Relaxed surfaces of BiF4Ag2I (P4/mmm)

Miller indices refer to the conventional cell with roughly a = 4.0 Å, c = 8.9 Å. A slab's termination, or an adsorbate's site, needn't be the most stable one. Unless it was free, the lattice is the bulk crystal's, which may come from another functional.

A (001) slab (8 Ag, 4 Bi, 16 F and 4 I atoms), relaxed in r2SCAN with the first 18 atoms held:
32
Lattice="5.623 0 0 0 5.623 0 0 0 31.9644" pbc="T T F"
Bi 0 0 11.606
Bi 2.811 2.811 11.606
F 1.406 1.406 12.917
F 4.217 1.406 12.917
F 1.406 4.217 12.917
F 4.217 4.217 12.917
Ag 2.811 0 14.573
Ag 0 2.811 14.573
I 0 0 15.982
I 2.811 2.811 15.982
Ag 2.811 0 17.391
Ag 0 2.811 17.391
F 1.406 1.406 19.047
F 4.217 1.406 19.047
F 1.406 4.217 19.047
F 4.217 4.217 19.047
Bi 0 0 20.358
Bi 2.811 2.811 20.358
I 0 0 7.474
Ag 2.811 0 8.643
Ag 0 2.811 8.643
F 1.424 1.424 10.293
F 4.199 1.424 10.293
F 1.424 4.199 10.293
F 4.199 4.199 10.293
F 1.387 1.387 21.671
F 4.236 1.387 21.671
F 1.387 4.236 21.671
F 4.236 4.236 21.671
Ag 2.811 0 23.321
Ag 0 2.811 23.321
I 2.811 2.811 24.491

A (001) slab (4 Ag, 2 Bi, 8 F and 2 I atoms), relaxed in r2SCAN with the first 8 atoms held:
16
Lattice="3.976 0 0 0 3.976 0 0 0 30.5552" pbc="T T F"
Bi 0 0 11.606
F 1.988 0 12.917
F 0 1.988 12.917
Ag 1.988 1.988 14.573
I 0 0 15.982
Ag 1.988 1.988 17.391
F 1.988 0 19.047
F 0 1.988 19.047
I 0 0 7.461
Ag 1.988 1.988 8.464
F 1.988 0 10.337
F 0 1.988 10.337
Bi 0 0 20.3
F 1.988 0 21.677
F 0 1.988 21.677
Ag 1.988 1.988 23.145

A (210) slab (12 Ag, 6 Bi, 24 F and 6 I atoms), relaxed in r2SCAN with the first 20 atoms held:
48
Lattice="8.7522 0 0 0 8.8907 0 0 0 25.1289" pbc="T T F"
F 1.311 0 10.786
F 7.441 0 10.786
Ag 2.967 4.445 10.786
Ag 5.785 4.445 10.786
F 1.311 2.667 11.675
F 7.441 2.667 11.675
Bi 0 7.113 11.675
I 4.376 7.113 11.675
Ag 2.967 0.889 12.564
Ag 5.785 0.889 12.564
F 1.311 5.334 12.564
F 7.441 5.334 12.564
Bi 0 3.556 13.453
I 4.376 3.556 13.453
F 1.311 8.002 13.453
F 7.441 8.002 13.453
F 1.311 1.778 14.343
F 7.441 1.778 14.343
Ag 2.967 6.223 14.343
Ag 5.785 6.223 14.343
I 3.946 7.697 7.022
F 7.094 5.53 7.23
Bi 0.219 5.865 8.115
Ag 4.957 5.498 8.246
F 7.205 1.447 8.274
F 1.665 1.239 8.418
F 8.449 7.906 8.422
Ag 6.094 8.33 8.619
F 0.313 3.822 8.932
I 4.37 2.904 8.968
Ag 3.384 8.871 9.536
Bi 0.031 1.67 9.706
F 7.62 5.889 9.83
F 1.469 6.211 9.98
F 7.283 4.458 15.149
F 1.133 4.78 15.299
Bi 8.721 0.108 15.423
Ag 5.369 1.798 15.592
F 8.439 6.847 16.197
I 4.383 7.765 16.161
Ag 2.659 2.339 16.51
F 7.087 0.539 16.711
F 0.303 2.763 16.707
F 1.548 0.331 16.855
Ag 3.796 5.171 16.882
Bi 8.533 4.804 17.014
F 1.659 5.139 17.899
I 4.806 2.972 18.107

A (101) slab (12 Ag, 6 Bi, 24 F and 6 I atoms), relaxed in r2SCAN with the first 18 atoms held:
48
Lattice="7.9521 0 0 0 9.613 0 0 0 25.32" pbc="T T F"
I 0 2.34 10.85
I 3.976 2.34 10.85
F 0 8.34 11.392
F 3.976 8.34 11.392
Ag 1.988 0.234 12.077
Ag 5.964 0.234 12.077
F 1.988 5.13 12.118
F 5.964 5.13 12.118
Bi 0 6.324 12.66
Bi 3.976 6.324 12.66
Ag 1.988 2.8 13.243
Ag 5.964 2.8 13.243
F 1.988 7.517 13.202
F 5.964 7.517 13.202
F 0 4.308 13.928
F 3.976 4.308 13.928
I 0 0.695 14.47
I 3.976 0.695 14.47
I 0 3.685 7.296
F 0 0.143 7.889
F 3.976 0.407 8.058
F 2.023 6.824 8.442
F 5.929 6.824 8.442
Ag 1.895 1.772 8.492
Ag 6.057 1.772 8.492
Bi 0 7.959 9.103
Bi 3.976 8.023 9.118
Ag 1.932 4.447 9.535
Ag 6.02 4.447 9.535
F 1.963 9.087 9.726
F 5.989 9.087 9.726
F 3.976 5.926 10.264
F 0 5.899 10.382
F 3.976 6.749 14.938
F 0 6.722 15.056
F 2.013 3.561 15.594
F 5.939 3.561 15.594
Ag 2.044 8.201 15.785
Ag 5.908 8.201 15.785
Bi 0 4.625 16.202
Bi 3.976 4.689 16.217
Ag 2.081 1.263 16.828
Ag 5.871 1.263 16.828
F 1.953 5.824 16.878
F 5.999 5.824 16.878
F 0 2.628 17.262
F 3.976 2.892 17.431
I 3.976 8.963 18.024

A (113) slab (24 Ag, 12 Bi, 48 F and 12 I atoms), relaxed in r2SCAN with the first 34 atoms held:
96
Lattice="11.246 0 0 2.8115 12.1549 0 0 0 26.6066" pbc="T T F"
I 2.811 11.404 11.279
I 8.434 11.404 11.279
F 4.217 6.271 12.189
F 7.029 6.271 12.189
F 9.84 6.271 12.189
F 12.652 6.271 12.189
Ag 2.811 0.264 12.257
Ag 8.434 0.264 12.257
Bi 2.811 4.351 12.291
Bi 8.434 4.351 12.291
Ag 2.811 8.438 12.325
Ag 8.434 8.438 12.325
F 1.406 2.432 12.394
F 4.217 2.432 12.394
F 7.029 2.432 12.394
F 9.84 2.432 12.394
I 5.623 9.453 13.303
I 11.246 9.453 13.303
F 1.406 4.32 14.213
F 4.217 4.32 14.213
F 7.029 4.32 14.213
F 9.84 4.32 14.213
Bi 5.623 2.4 14.316
Bi 11.246 2.4 14.316
Ag 5.623 6.487 14.35
Ag 11.246 6.487 14.35
Ag 2.811 10.468 14.281
Ag 8.434 10.468 14.281
F 1.406 0.481 14.418
F 4.217 0.481 14.418
F 7.029 0.481 14.418
F 9.84 0.481 14.418
I 2.811 7.502 15.328
I 8.434 7.502 15.328
I 11.262 2.854 7.358
F 10.105 9.543 7.978
Ag 8.847 4.156 8.148
I 3.545 1.267 8.209
F 4.562 6.665 8.231
F 4.609 9.704 8.225
F 7.491 10.097 8.192
F 13.331 10.426 8.247
F 10.141 6.432 8.254
Bi 8.486 8.161 8.275
Bi 2.912 8.378 8.346
Ag 8.888 11.899 8.347
Ag 2.455 3.886 8.397
F 7.328 5.931 8.592
Ag 3.827 12.143 8.645
F 1.8 6.164 8.778
I 8.173 1.363 8.977
Ag 11.38 10.697 9.775
F 6.877 8.177 9.932
F 12.446 8.434 9.906
F 9.477 8.141 10.149
Ag 5.84 10.471 10.147
Ag 5.547 2.129 10.213
Ag 11.152 2.14 10.188
F 4.064 4.39 10.235
Bi 5.663 6.172 10.156
Bi 11.31 6.293 10.23
F 3.844 8.182 10.233
F 9.778 4.455 10.356
F 6.809 4.241 10.51
F 1.184 4.294 10.549
F 1.628 2.458 16.058
F 7.248 2.51 16.097
F 4.28 2.297 16.251
Bi 2.747 0.458 16.377
F 9.994 2.361 16.372
Ag 2.905 4.612 16.419
Ag 8.51 4.623 16.394
F 13.025 10.724 16.374
Bi 8.394 0.579 16.451
Ag 11.029 8.435 16.46
F 7.392 10.766 16.457
F 4.423 10.473 16.7
F 9.992 10.729 16.674
Ag 5.489 8.209 16.831
I 5.885 5.389 17.629
F 1.012 0.587 17.829
F 6.729 0.82 18.015
Ag 1.796 6.763 17.962
Ag 11.603 2.865 18.21
Ag 7.981 7.007 18.26
Bi 2.711 10.528 18.26
Bi 8.383 10.745 18.332
F 9.495 0.086 18.375
F 3.916 0.319 18.352
I 10.513 5.484 18.398
F 3.538 8.48 18.36
F 9.378 8.81 18.415
F 12.26 9.203 18.382
Ag 5.211 2.595 18.458
F 6.764 9.363 18.629
I 2.795 3.897 19.249
